Relaxed point defects in SnTe (R3m)

Each is one defect in a periodic cell, named by the atoms that it adds and removes. Nearby atoms may have rearranged, and its site needn't be the most stable one. Unless it was free, the lattice is the bulk crystal's, which may come from another functional.

One Te vacancy (Sn25Te24, charge +2), relaxed in r2SCAN:
49
Lattice="0 0 -11.2874 11.227 6.4819 -3.7625 0 -12.9638 -3.7625" pbc="T T T"
Te 11.173 -3.89 -16.849
Sn 8.961 -5.072 -15.114
Sn 0.053 -12.932 -15.033
Sn 2.334 -9.039 -14.995
Sn 4.527 -5.194 -14.987
Sn 6.824 -1.217 -15.008
Sn 9.04 2.617 -14.995
Te 2.191 -6.521 -13.057
Te 4.396 -2.596 -13.08
Te 8.93 5.153 -13.064
Te 6.675 -6.522 -13.007
Te 8.93 -2.586 -13.021
Te 6.691 1.285 -13.042
Te 11.18 1.326 -12.977
Sn 0.076 -7.812 -11.301
Sn 4.511 -7.687 -11.253
Sn 2.305 -3.88 -11.255
Sn 6.825 3.941 -11.266
Sn 2.296 -11.636 -11.245
Sn 6.872 -3.896 -11.226
Sn 8.988 0.04 -11.224
Sn 4.561 0.065 -11.231
Sn 8.817 -7.87 -11.064
Te 4.444 -5.199 -9.273
Te 8.918 -5.218 -9.255
Te 11.176 -1.38 -9.321
Te 2.221 -1.346 -9.326
Te 6.677 -1.326 -9.294
Te 2.197 -9.096 -9.249
Te 4.373 2.523 -9.204
Te 8.92 2.557 -9.245
Sn 0.086 -2.668 -7.597
Sn 2.355 -6.442 -7.48
Sn 6.785 -6.441 -7.471
Sn 4.498 -2.507 -7.538
Sn 9.018 -2.542 -7.491
Sn 6.825 1.272 -7.493
Sn 4.435 -10.4 -7.382
Sn 0.064 -10.202 -7.406
Te 6.734 3.884 -5.563
Te 4.462 -7.813 -5.516
Te 6.742 -3.95 -5.452
Te 2.228 -3.938 -5.498
Te 4.452 -0.036 -5.488
Te 8.95 -0.036 -5.511
Te 11.172 3.846 -5.494
Sn 0.062 -5.061 -3.707
Sn 2.427 -1.319 -3.639
Te 2.24 1.291 -1.743

One Te vacancy (Sn25Te24, charge -2, atomic moments summing to 1.1 μB), relaxed in r2SCAN:
49
Lattice="0 0 -11.2874 11.227 6.4819 -3.7625 0 -12.9638 -3.7625" pbc="T T T"
Sn 11.207 -6.491 -18.731
Te 11.182 -3.926 -16.784
Sn 6.731 -1.284 -14.993
Sn 2.187 -9.141 -14.933
Sn 6.734 -9.074 -14.944
Sn 4.591 -5.216 -14.902
Sn 8.936 2.59 -14.93
Sn 9.044 -5.233 -14.81
Te 2.166 -6.528 -13.009
Te 6.653 -6.501 -13.036
Te 8.891 -2.684 -13.018
Te 4.408 -2.58 -13.013
Te 6.682 1.268 -13.003
Te 11.18 1.272 -12.99
Te 8.905 5.137 -13.01
Sn 11.086 -4.061 -11.256
Sn 2.163 -3.847 -11.281
Sn 2.128 -11.732 -11.173
Sn 4.434 -7.779 -11.166
Sn 0.034 -7.741 -11.161
Sn 6.685 -3.914 -11.234
Sn 4.402 -0.014 -11.171
Sn 9.003 0.106 -11.14
Sn 11.216 3.972 -11.046
Te 2.197 -9.103 -9.256
Te 8.922 -5.187 -9.263
Te 2.193 -1.321 -9.257
Te 8.926 2.529 -9.27
Te 4.461 -5.23 -9.211
Te 11.194 -1.378 -9.245
Te 6.657 -1.347 -9.245
Te 4.46 2.575 -9.233
Sn 4.57 -10.323 -7.482
Sn 2.252 -6.49 -7.467
Sn 8.975 -2.684 -7.514
Sn 11.181 1.266 -7.471
Sn 6.711 -6.519 -7.402
Sn 4.538 -2.58 -7.4
Sn 6.707 1.252 -7.407
Sn 0.009 0.006 -5.565
Te 4.439 -7.812 -5.478
Te 2.122 -3.925 -5.493
Te 6.693 -3.923 -5.463
Te 4.445 -0.032 -5.494
Te 11.194 3.836 -5.503
Te 6.711 3.874 -5.482
Te 8.93 -0.011 -5.45
Sn 2.027 -1.329 -3.736
Te 2.137 1.231 -1.695

One Te vacancy (Sn25Te24, charge +1, atomic moments summing to 0.4 μB), relaxed in r2SCAN:
49
Lattice="0 0 -11.2874 11.227 6.4819 -3.7625 0 -12.9638 -3.7625" pbc="T T T"
Te 11.176 -3.909 -16.817
Sn 8.982 -5.106 -15.068
Sn 0.065 -12.925 -15.034
Sn 2.317 -9.054 -14.997
Sn 6.795 -9.04 -15.029
Sn 4.535 -5.188 -14.987
Sn 6.816 -1.23 -15.014
Sn 9.011 2.637 -15.01
Te 4.397 -2.603 -13.079
Te 8.908 5.14 -13.066
Te 2.194 -6.51 -13.032
Te 6.672 -6.522 -13.006
Te 8.935 -2.62 -13.022
Te 6.67 1.281 -13.029
Te 11.178 1.322 -12.976
Sn 0.081 -7.799 -11.279
Sn 2.307 -3.873 -11.263
Sn 2.244 -11.666 -11.22
Sn 4.532 -7.704 -11.243
Sn 6.855 -3.89 -11.236
Sn 8.998 0.043 -11.228
Sn 4.541 0.058 -11.235
Te 4.431 -5.201 -9.278
Te 8.91 -5.25 -9.253
Te 11.17 -1.376 -9.317
Te 2.204 -1.336 -9.293
Te 6.69 -1.332 -9.268
Te 2.185 -9.082 -9.234
Te 4.371 2.522 -9.216
Te 8.917 2.55 -9.248
Sn 4.544 -10.336 -7.454
Sn 6.788 -6.477 -7.483
Sn 2.34 -6.442 -7.487
Sn 0.066 -2.629 -7.543
Sn 4.512 -2.507 -7.516
Sn 9.023 -2.544 -7.497
Sn 6.82 1.298 -7.483
Sn 0.067 -10.259 -7.441
Sn 9.004 5.199 -7.41
Te 6.774 3.909 -5.588
Te 4.444 -7.829 -5.502
Te 6.736 -3.95 -5.452
Te 2.205 -3.92 -5.496
Te 4.455 -0.049 -5.472
Te 8.94 -0.05 -5.516
Te 11.136 3.854 -5.493
Sn 0.058 -5.079 -3.715
Sn 2.374 -1.291 -3.677
Te 2.242 1.292 -1.729

One Te vacancy (Sn25Te24, charge -1, atomic moments summing to 0.4 μB), loosely relaxed in r2SCAN:
49
Lattice="0 0 -11.2874 11.227 6.4819 -3.7625 0 -12.9638 -3.7625" pbc="T T T"
Sn 0.071 -12.913 -15.025
Sn 2.189 -9.116 -14.999
Sn 6.839 -9.014 -15.038
Sn 6.76 -1.254 -15.021
Sn 4.599 -5.196 -14.927
Sn 8.908 -5.107 -14.906
Sn 8.921 2.609 -14.948
Te 0.004 -10.344 -13.036
Te 2.229 -6.488 -13.017
Te 6.778 -6.491 -13.026
Te 4.472 -2.618 -13.045
Te 8.939 -2.596 -13.006
Te 6.73 1.307 -13.047
Te 11.213 1.349 -12.957
Te 8.95 5.157 -13.039
Sn 11.039 -4.294 -11.366
Sn 2.299 -11.631 -11.295
Sn 2.319 -3.855 -11.272
Sn 6.72 -3.852 -11.303
Sn 0.102 -7.769 -11.225
Sn 4.426 -7.764 -11.16
Sn 4.431 -0.029 -11.232
Sn 9.03 0.095 -11.177
Te 2.243 -9.074 -9.29
Te 4.451 -5.199 -9.254
Te 8.992 -5.219 -9.283
Te 2.261 -1.302 -9.274
Te 6.728 -1.309 -9.257
Te 11.192 -1.329 -9.296
Te 4.428 2.553 -9.254
Te 8.994 2.612 -9.266
Sn 9.573 5.51 -7.646
Sn 4.6 -10.304 -7.527
Sn 2.288 -6.476 -7.494
Sn 9.047 -2.551 -7.51
Sn 4.532 -2.489 -7.477
Sn 6.726 -6.552 -7.414
Sn 6.712 1.232 -7.398
Sn 0.034 -2.662 -7.321
Te 4.495 -7.795 -5.519
Te 2.235 -3.935 -5.467
Te 4.484 -0.003 -5.532
Te 8.955 -0.036 -5.493
Te 6.75 3.895 -5.504
Te 11.206 3.91 -5.535
Te 6.765 -3.927 -5.438
Sn 1.745 -1.246 -3.896
Sn 0.023 -5.226 -3.778
Te 2.188 1.261 -1.738

One Te vacancy (Sn25Te24, charge -3, atomic moments summing to 0.6 μB), relaxed in r2SCAN:
49
Lattice="0 0 -11.2874 11.227 6.4819 -3.7625 0 -12.9638 -3.7625" pbc="T T T"
Sn 11.207 -6.492 -18.707
Te 11.191 -3.923 -16.781
Sn 6.724 -1.306 -14.99
Sn 2.193 -9.146 -14.917
Sn 6.701 -9.093 -14.919
Sn 4.567 -5.195 -14.903
Sn 8.937 2.591 -14.937
Sn 9.065 -5.294 -14.787
Te 6.666 -6.49 -13.06
Te 2.17 -6.519 -13.008
Te 8.903 -2.666 -13.038
Te 4.432 -2.594 -13.012
Te 6.68 1.267 -13.011
Te 11.186 1.269 -13.001
Te 8.913 5.143 -13.011
Sn 2.159 -3.848 -11.263
Sn 4.44 -7.777 -11.186
Sn 11.092 -4.088 -11.248
Sn 6.692 -3.908 -11.236
Sn 4.4 -0.007 -11.156
Sn 2.052 -11.776 -11.097
Sn 0.007 -7.745 -11.141
Sn 9.01 0.074 -11.139
Sn 11.173 4.018 -11.027
Te 2.216 -9.092 -9.285
Te 8.943 -5.192 -9.256
Te 2.2 -1.312 -9.256
Te 8.943 2.536 -9.298
Te 4.465 2.575 -9.261
Te 4.474 -5.233 -9.234
Te 6.67 -1.344 -9.246
Te 11.195 -1.349 -9.246
Sn 2.228 -6.487 -7.458
Sn 8.97 -2.687 -7.5
Sn 11.189 1.27 -7.476
Sn 6.712 -6.517 -7.408
Sn 4.524 -2.6 -7.384
Sn 6.71 1.254 -7.423
Sn 0.001 -0.002 -5.551
Te 4.439 -7.816 -5.487
Te 2.144 -3.92 -5.517
Te 6.692 -3.913 -5.481
Te 4.464 -0.02 -5.525
Te 8.937 0.005 -5.473
Te 6.705 3.87 -5.475
Te 11.203 3.855 -5.5
Sn 2.006 -1.309 -3.726
Sn 4.564 2.636 -3.714
Te 2.145 1.238 -1.698

One Sn vacancy (Sn24Te25, charge -2), loosely relaxed in r2SCAN:
49
Lattice="0 0 -11.2874 11.227 6.4819 -3.7625 0 -12.9638 -3.7625" pbc="T T T"
Te 11.178 -3.901 -16.776
Sn 9.071 2.63 -15.055
Sn 2.289 -9.063 -15.037
Sn 4.545 -5.155 -15.006
Sn 9.053 -5.144 -15.02
Sn 6.794 -1.271 -14.995
Te 8.98 5.18 -13.053
Te 2.211 -6.535 -13.033
Te 6.685 -6.518 -13.033
Te 4.387 -2.619 -13.05
Te 8.941 -2.626 -13.014
Te 6.679 1.25 -13.028
Te 11.173 1.298 -13.009
Sn 0.04 -7.837 -11.3
Sn 2.267 -3.82 -11.251
Sn 4.525 0.037 -11.279
Sn 6.859 3.957 -11.271
Sn 2.276 -11.643 -11.244
Sn 4.575 -7.782 -11.232
Sn 9.009 -7.759 -11.209
Sn 6.861 -3.884 -11.179
Sn 9.035 0.035 -11.249
Te 2.195 -9.108 -9.276
Te 4.417 -5.238 -9.275
Te 8.902 -5.213 -9.294
Te 11.152 -1.38 -9.286
Te 2.211 -1.335 -9.253
Te 6.678 -1.307 -9.272
Te 4.404 2.539 -9.272
Te 8.931 2.557 -9.271
Te 11.165 6.441 -9.266
Sn 2.295 -6.444 -7.464
Sn 6.81 -6.426 -7.527
Sn 0.07 -2.553 -7.496
Sn 9.049 -2.609 -7.491
Sn 4.458 -2.53 -7.542
Sn 6.78 1.372 -7.474
Sn 0.115 -10.377 -7.438
Sn 4.395 -10.424 -7.38
Te 4.427 -7.813 -5.501
Te 2.203 -3.916 -5.488
Te 6.714 -3.946 -5.481
Te 4.442 -0.03 -5.516
Te 8.903 -0.05 -5.513
Te 11.17 3.83 -5.529
Te 6.709 3.868 -5.515
Sn 0.068 -5.084 -3.651
Sn 2.303 -1.188 -3.681
Te 2.227 1.281 -1.788

One interstitial Te atom (Sn25Te26, charge -2), loosely relaxed in r2SCAN:
51
Lattice="0 0 -11.2874 11.227 6.4819 -3.7625 0 -12.9638 -3.7625" pbc="T T T"
Te 11.178 -3.793 -16.917
Sn 4.603 -5.237 -15.062
Sn 9.054 -5.196 -14.953
Sn 11.179 -1.219 -15.007
Sn 9.03 2.635 -14.988
Sn 6.828 -1.39 -14.918
Te 6.872 -6.504 -13.184
Te 6.792 1.221 -13.129
Te 9.204 5.296 -13.138
Te 2.151 -6.546 -13.011
Te 4.483 -2.722 -12.961
Te 11.183 1.35 -12.995
Te 8.959 -2.696 -12.88
Sn 6.899 3.96 -11.453
Sn 4.622 -7.846 -11.433
Sn 1.702 -11.936 -11.274
Sn 4.556 -0.001 -11.338
Sn 9.025 0.09 -11.293
Sn 6.764 -3.965 -11.198
Sn 2.324 -3.909 -11.203
Sn 0.057 0.022 -11.214
Sn 11.161 -3.808 -11.082
Te 4.775 2.744 -9.869
Te 2.315 -1.335 -9.359
Te 9.063 2.702 -9.439
Te 4.458 -5.323 -9.261
Te 6.629 -1.369 -9.262
Te 8.944 -5.191 -9.216
Te 11.146 -1.263 -9.21
Te 11.197 6.433 -9.056
Te 1.829 -8.843 -9.026
Sn 6.807 1.373 -7.727
Sn 6.826 -6.487 -7.465
Sn 4.539 -2.689 -7.476
Sn 9.01 -2.541 -7.467
Sn 2.231 -6.412 -7.413
Sn 0.055 -2.548 -7.423
Sn 11.212 1.319 -7.419
Sn 9.018 5.179 -7.359
Te 4.169 2.327 -6.752
Te 4.462 -7.737 -5.611
Te 6.778 -3.972 -5.462
Te 8.833 0.026 -5.522
Te 2.166 -3.901 -5.365
Te 11.214 3.83 -5.435
Te 6.896 3.978 -5.432
Te 4.516 -0.523 -5.191
Sn 2.3 -9.032 -3.819
Sn 4.391 2.46 -3.805
Sn 2.287 -1.443 -3.532
Te 2.262 1.29 -1.767

One interstitial Te atom (Sn25Te26, charge -1, atomic moments summing to 0.6 μB), relaxed in r2SCAN:
51
Lattice="0 0 -11.2874 11.227 6.4819 -3.7625 0 -12.9638 -3.7625" pbc="T T T"
Te 11.123 -3.814 -16.888
Sn 6.893 -8.974 -15.173
Sn 4.582 -5.192 -15.016
Sn 8.997 -5.161 -14.96
Sn 6.855 -1.341 -14.891
Sn 9.008 2.649 -14.935
Te 6.758 -6.534 -13.065
Te 6.763 1.29 -13.138
Te 9.154 5.259 -13.133
Te 2.183 -6.544 -13.013
Te 4.476 -2.718 -12.989
Te 11.196 1.341 -13.018
Te 8.969 -2.688 -12.933
Sn 4.575 -7.85 -11.262
Sn 0.057 0.016 -11.254
Sn 4.552 0.051 -11.312
Sn 9.041 0.115 -11.305
Sn 1.613 -11.956 -11.25
Sn -0.001 -7.726 -11.244
Sn 2.329 -3.912 -11.222
Sn 6.765 -3.941 -11.224
Sn 8.978 -7.775 -11.094
Sn 11.206 -3.815 -11.11
Te 4.744 2.74 -9.853
Te 9.092 2.693 -9.486
Te 2.315 -1.297 -9.37
Te 4.469 -5.319 -9.287
Te 6.651 -1.319 -9.257
Te 11.135 -1.253 -9.25
Te 6.822 -9.007 -9.164
Te 8.942 -5.202 -9.236
Te 1.936 -8.914 -9.102
Te 11.127 6.401 -9.019
Sn 7.027 1.327 -7.683
Sn 4.436 -10.35 -7.589
Sn 6.831 -6.471 -7.457
Sn 2.254 -6.429 -7.456
Sn 0.076 -2.563 -7.451
Sn 4.552 -2.619 -7.477
Sn 9.022 -2.523 -7.493
Te 4.256 1.99 -6.891
Te 4.46 -7.752 -5.615
Te 8.869 -0.008 -5.493
Te 6.753 -3.953 -5.442
Te 2.173 -3.909 -5.4
Te 11.191 3.832 -5.434
Te 4.473 -0.531 -5.183
Sn 2.325 -9.02 -3.813
Sn 0.049 -5.157 -3.688
Sn 2.202 -1.418 -3.505
Te 2.248 1.293 -1.775

One interstitial Sn atom (Sn26Te25, charge +4), relaxed in r2SCAN:
51
Lattice="0 0 -11.2874 11.227 6.4819 -3.7625 0 -12.9638 -3.7625" pbc="T T T"
Te 11.114 -3.901 -16.815
Sn 11.217 -1.212 -15.066
Sn 2.281 -9.056 -15.003
Sn 8.995 -5.172 -15.012
Sn 4.553 -5.05 -14.972
Sn 9.052 2.633 -15.008
Sn 11.154 6.44 -15.002
Sn 6.9 -1.314 -14.942
Te 2.178 -6.52 -13.052
Te 6.733 -6.484 -13.049
Te 9.01 -2.663 -12.98
Te 4.452 -2.633 -13.03
Te 6.724 1.24 -12.996
Te 11.135 1.321 -13.02
Te 8.955 5.165 -13.041
Sn 4.556 -7.562 -11.352
Sn 2.305 -3.917 -11.333
Sn 6.84 -3.832 -11.264
Sn 4.525 0.022 -11.246
Sn 9.13 -0.012 -11.212
Sn 6.772 3.907 -11.151
Te 4.459 -5.28 -9.273
Te 2.182 -1.389 -9.289
Te 6.673 -1.341 -9.292
Te 11.172 -1.315 -9.263
Te 4.415 2.541 -9.33
Te 8.983 2.585 -9.288
Te 11.217 6.472 -9.27
Te 1.912 -8.753 -9.183
Te 8.935 -5.21 -9.243
Sn 1.808 1.041 -7.67
Sn 8.984 -2.528 -7.57
Sn 6.963 1.241 -7.588
Sn 6.804 -6.447 -7.478
Sn 0.02 -2.586 -7.485
Sn 4.558 -2.646 -7.547
Sn 0.027 -10.359 -7.435
Sn 2.313 -6.331 -7.41
Sn 8.964 5.174 -7.417
Sn 4.073 2.352 -6.175
Te 4.435 -7.767 -5.464
Te 6.715 -3.987 -5.493
Te 8.891 0.013 -5.51
Te 6.697 3.86 -5.515
Te 11.19 3.858 -5.484
Te 2.2 -3.834 -5.448
Te 4.6 -0.449 -5.429
Sn 0.1 -5.123 -3.736
Sn 2.27 -1.276 -3.674
Sn 4.543 2.622 -3.137
Te 2.224 1.28 -1.745

One interstitial Sn atom (Sn26Te25, charge +2), loosely relaxed in r2SCAN:
51
Lattice="0 0 -11.2874 11.227 6.4819 -3.7625 0 -12.9638 -3.7625" pbc="T T T"
Sn 4.441 -5.161 -14.954
Sn 2.163 -9.1 -14.875
Sn 8.972 -5.183 -14.884
Sn 6.703 -1.275 -14.926
Sn 8.958 2.179 -14.789
Te 0.002 -10.373 -13.109
Te 2.227 -6.492 -13.147
Te 6.741 -6.498 -13.062
Te 4.515 -2.569 -13.096
Te 9.014 -2.516 -13.064
Te 6.72 1.292 -13.1
Te 9.007 5.192 -12.692
Sn 2.254 -3.866 -11.28
Sn 0.026 -7.764 -11.189
Sn 4.413 -7.802 -11.207
Sn 6.765 -3.854 -11.198
Sn 11.224 -3.86 -11.197
Sn 8.981 -0.056 -11.186
Sn 0.304 0.17 -11.213
Sn 4.43 -0.062 -11.117
Sn 6.773 3.904 -11.125
Te 2.247 -9.057 -9.368
Te 9.054 -4.945 -9.435
Te 6.715 -1.311 -9.387
Te 0.027 -5.17 -9.318
Te 4.518 -5.209 -9.305
Te 2.25 -1.3 -9.347
Te 4.456 2.567 -9.308
Te 8.979 2.6 -9.297
Sn 9.043 5.215 -7.762
Sn 9.01 -2.605 -7.526
Sn 2.34 1.348 -7.451
Sn 2.251 -6.523 -7.403
Sn 0.003 -2.608 -7.366
Sn 4.519 -2.584 -7.424
Sn 6.681 1.237 -7.444
Sn 6.37 -6.303 -7.258
Te 6.434 3.713 -5.692
Te 0.037 -7.771 -5.573
Te 4.482 -7.797 -5.574
Te 6.767 -3.877 -5.555
Te 4.51 -0.009 -5.604
Te 2.329 -3.9 -5.541
Te 0.038 0.019 -5.521
Te 8.982 0.029 -5.54
Sn 8.83 5.093 -4.467
Sn 4.483 2.587 -3.776
Sn 0.054 -5.179 -3.674
Sn 2.275 -1.315 -3.667
Te 0.255 -2.656 -1.904
Te 2.248 1.297 -1.759

Te in place of one Sn atom (Sn24Te26, charge +2), loosely relaxed in r2SCAN:
50
Lattice="0 0 -11.2874 11.227 6.4819 -3.7625 0 -12.9638 -3.7625" pbc="T T T"
Te 11.157 -3.851 -16.746
Te 0.09 -12.908 -15.005
Sn 6.747 -9.067 -14.982
Sn 2.311 -9.012 -14.989
Sn 9.031 -5.173 -15.004
Sn 4.574 -5.135 -15.015
Sn 6.814 -1.26 -15.02
Sn 9.053 2.64 -14.983
Te 8.982 5.181 -13.086
Te 2.17 -6.536 -13.043
Te 6.683 -6.541 -13.031
Te 4.431 -2.622 -13.024
Te 8.9 -2.649 -13.014
Te 6.689 1.241 -13.023
Te 11.168 1.261 -13.029
Sn 2.336 -3.87 -11.251
Sn 6.781 -3.873 -11.259
Sn 9.067 0.045 -11.253
Sn 0.095 -7.717 -11.237
Sn 4.55 -7.735 -11.231
Sn 4.582 0.025 -11.224
Te 2.184 -9.133 -9.264
Te 4.449 -5.222 -9.255
Te 8.879 -5.169 -9.31
Te 6.66 -1.352 -9.281
Te 11.176 -1.35 -9.26
Te 4.479 2.576 -9.287
Te 8.912 2.563 -9.269
Te 11.191 6.457 -9.287
Te 2.247 -1.384 -9.228
Sn 0.016 -10.319 -7.507
Sn 2.316 -6.436 -7.494
Sn 6.812 -6.447 -7.456
Sn 0.037 -2.556 -7.481
Sn 4.591 -2.544 -7.471
Sn 9.047 -2.527 -7.484
Sn 2.324 1.34 -7.47
Sn 6.809 1.323 -7.472
Sn 9.069 5.234 -7.522
Te 4.428 -7.806 -5.501
Te 2.166 -3.947 -5.492
Te 6.683 -3.938 -5.505
Te 4.42 -0.036 -5.503
Te 8.939 -0.033 -5.492
Te 6.647 3.83 -5.483
Te 11.196 3.782 -5.549
Sn 0.038 -5.161 -3.739
Sn 2.302 -1.314 -3.749
Sn 4.581 2.643 -3.713
Te 2.096 1.203 -1.679

Te in place of one Sn atom (Sn24Te26, charge +1, atomic moments summing to 0.6 μB), relaxed in r2SCAN:
50
Lattice="0 0 -11.2874 11.227 6.4819 -3.7625 0 -12.9638 -3.7625" pbc="T T T"
Te 11.138 -3.952 -16.794
Sn 2.333 -9.036 -15.026
Sn 9.028 -5.201 -14.988
Sn 4.559 -5.135 -15.019
Sn 6.823 -1.263 -15.008
Sn 9.036 2.642 -15.009
Te 0.04 -12.936 -14.947
Te 2.174 -6.53 -13.041
Te 6.678 -6.535 -13.028
Te 8.908 -2.651 -13.02
Te 4.442 -2.627 -13.012
Te 6.69 1.24 -13.027
Te 11.156 1.24 -13.049
Te 8.878 5.118 -12.983
Sn 0.087 -7.712 -11.251
Sn 6.795 -3.858 -11.262
Sn 9.061 0.027 -11.259
Sn 4.57 0.052 -11.265
Sn 4.57 -7.766 -11.233
Sn 2.334 -3.866 -11.248
Sn 6.781 3.911 -11.225
Te 2.201 -9.124 -9.271
Te 2.15 -1.348 -9.271
Te 6.666 -1.347 -9.281
Te 8.912 2.556 -9.267
Te 11.162 6.438 -9.268
Te 4.446 -5.221 -9.244
Te 8.949 -5.217 -9.243
Te 11.179 -1.334 -9.249
Te 4.431 2.55 -9.237
Sn 0.098 -10.348 -7.499
Sn 6.806 -6.465 -7.479
Sn 2.321 -6.428 -7.479
Sn 4.591 -2.555 -7.492
Sn 0.014 -2.547 -7.462
Sn 9.048 -2.532 -7.483
Sn 2.32 1.337 -7.463
Sn 6.791 1.353 -7.472
Sn 9.009 5.196 -7.468
Te 4.426 -7.8 -5.502
Te 2.167 -3.937 -5.496
Te 6.66 -3.935 -5.522
Te 4.43 -0.023 -5.511
Te 8.938 -0.033 -5.48
Te 6.683 3.853 -5.533
Te 11.192 3.866 -5.482
Sn 0.062 -5.155 -3.74
Sn 2.317 -1.228 -3.739
Sn 4.52 2.607 -3.674
Te 2.332 1.339 -1.891

Sn in place of one Te atom (Sn26Te24, charge -2), loosely relaxed in r2SCAN:
50
Lattice="0 0 -11.2874 11.227 6.4819 -3.7625 0 -12.9638 -3.7625" pbc="T T T"
Te 11.177 -3.921 -16.789
Sn 0.043 -12.936 -14.985
Sn 2.308 -9.064 -14.988
Sn 4.561 -5.127 -15.008
Sn 6.792 -1.279 -15.009
Sn 9.059 2.654 -15.005
Sn 9.171 -5.227 -14.909
Te 2.184 -6.517 -13.021
Te 6.676 -6.507 -13.046
Te 4.429 -2.617 -13.033
Te 8.921 -2.642 -13.036
Te 6.675 1.254 -13.031
Te 11.17 1.268 -13.027
Te 8.923 5.148 -13.04
Sn 4.555 -7.761 -11.26
Sn 6.748 -3.839 -11.266
Sn 0.056 -7.704 -11.205
Sn 2.296 -3.825 -11.244
Sn 9.065 0.038 -11.246
Sn 4.528 0.058 -11.23
Sn 6.734 3.889 -11.196
Sn 2.11 -11.738 -11.086
Sn 0.006 -12.959 -9.317
Te 2.199 -9.097 -9.282
Te 4.43 -5.23 -9.271
Te 8.927 -5.215 -9.274
Te 2.199 -1.325 -9.263
Te 6.679 -1.336 -9.26
Te 11.177 -1.341 -9.269
Te 8.933 2.547 -9.285
Te 4.465 2.574 -9.3
Sn 0.072 -10.462 -7.593
Sn 9.159 5.289 -7.58
Sn 4.575 -10.318 -7.493
Sn 2.282 -6.44 -7.473
Sn 6.823 -6.442 -7.476
Sn 9.058 -2.577 -7.485
Sn 6.782 1.351 -7.502
Sn 4.585 -2.574 -7.445
Sn 0.058 -2.401 -7.387
Te 4.428 -7.815 -5.504
Te 2.177 -3.921 -5.51
Te 6.69 -3.93 -5.503
Te 4.453 -0.029 -5.522
Te 8.918 -0.037 -5.51
Te 11.178 3.849 -5.512
Te 6.68 3.855 -5.492
Sn 2.2 -1.177 -3.833
Sn 0.053 -5.192 -3.742
Te 2.174 1.253 -1.727

Sn in place of one Te atom (Sn26Te24, charge -1, atomic moments summing to 0.6 μB), relaxed in r2SCAN:
50
Lattice="0 0 -11.2874 11.227 6.4819 -3.7625 0 -12.9638 -3.7625" pbc="T T T"
Te 11.177 -3.923 -16.774
Sn 0.047 -12.935 -14.99
Sn 2.309 -9.056 -15.014
Sn 4.557 -5.132 -14.995
Sn 6.796 -1.281 -15.027
Sn 9.041 2.65 -15.009
Sn 9.19 -5.193 -14.913
Te 8.925 5.152 -13.052
Te 2.182 -6.511 -13.018
Te 6.66 -6.534 -12.998
Te 4.426 -2.617 -13.045
Te 8.921 -2.633 -13.025
Te 6.678 1.262 -13.041
Te 11.159 1.278 -13.025
Sn 9.168 -7.668 -11.308
Sn 6.753 -3.845 -11.276
Sn 4.536 0.053 -11.252
Sn 2.205 -11.685 -11.19
Sn 4.532 -7.763 -11.234
Sn 0.065 -7.702 -11.193
Sn 2.313 -3.856 -11.246
Sn 9.06 0.034 -11.235
Sn 6.771 3.91 -11.235
Te 2.191 -9.095 -9.273
Te 4.427 -5.22 -9.277
Te 8.923 -5.233 -9.285
Te 6.682 -1.342 -9.256
Te 11.169 -1.345 -9.28
Te 4.426 2.556 -9.27
Te 2.193 -1.324 -9.248
Te 8.902 2.546 -9.236
Sn 0.06 -10.45 -7.589
Sn 4.55 -10.333 -7.487
Sn 6.811 -6.456 -7.481
Sn 2.286 -6.435 -7.494
Sn 9.039 -2.546 -7.482
Sn 6.769 1.328 -7.475
Sn 4.589 -2.57 -7.432
Sn 0.096 -2.407 -7.387
Te 4.433 -7.814 -5.513
Te 2.185 -3.926 -5.499
Te 6.689 -3.944 -5.499
Sn 0 0.001 -5.539
Te 4.451 -0.036 -5.511
Te 8.921 -0.043 -5.515
Te 6.684 3.857 -5.511
Te 11.158 3.859 -5.524
Sn 0.047 -5.19 -3.751
Sn 2.206 -1.196 -3.827
Te 2.183 1.26 -1.735
